Relaxed crystal structures

CdMnTe2 (R3m), relaxed in r2SCAN+rVV10:
{"group": "R3m", "cell": {"a": 4.529, "c": 22.113}, "sites": [["Cd", "3a", 0, 0, 0], ["Mn", "3a", 0, 0, 0.4976], ["Te", "3a", 0, 0, 0.1275], ["Te", "3a", 0, 0, 0.6205]]}

CdMnTe2 (R3m), relaxed in r2SCANh:
{"group": "R3m", "cell": {"a": 4.564, "c": 22.308}, "sites": [["Cd", "3a", 0, 0, 0], ["Mn", "3a", 0, 0, 0.4983], ["Te", "3a", 0, 0, 0.127], ["Te", "3a", 0, 0, 0.6215]]}

MnTe (F-43m), relaxed in r2SCANh:
{"group": "F-43m", "cell": {"a": 6.347}, "sites": [["Mn", "4a", 0, 0, 0], ["Te", "4c", 0.25, 0.25, 0.25]]}
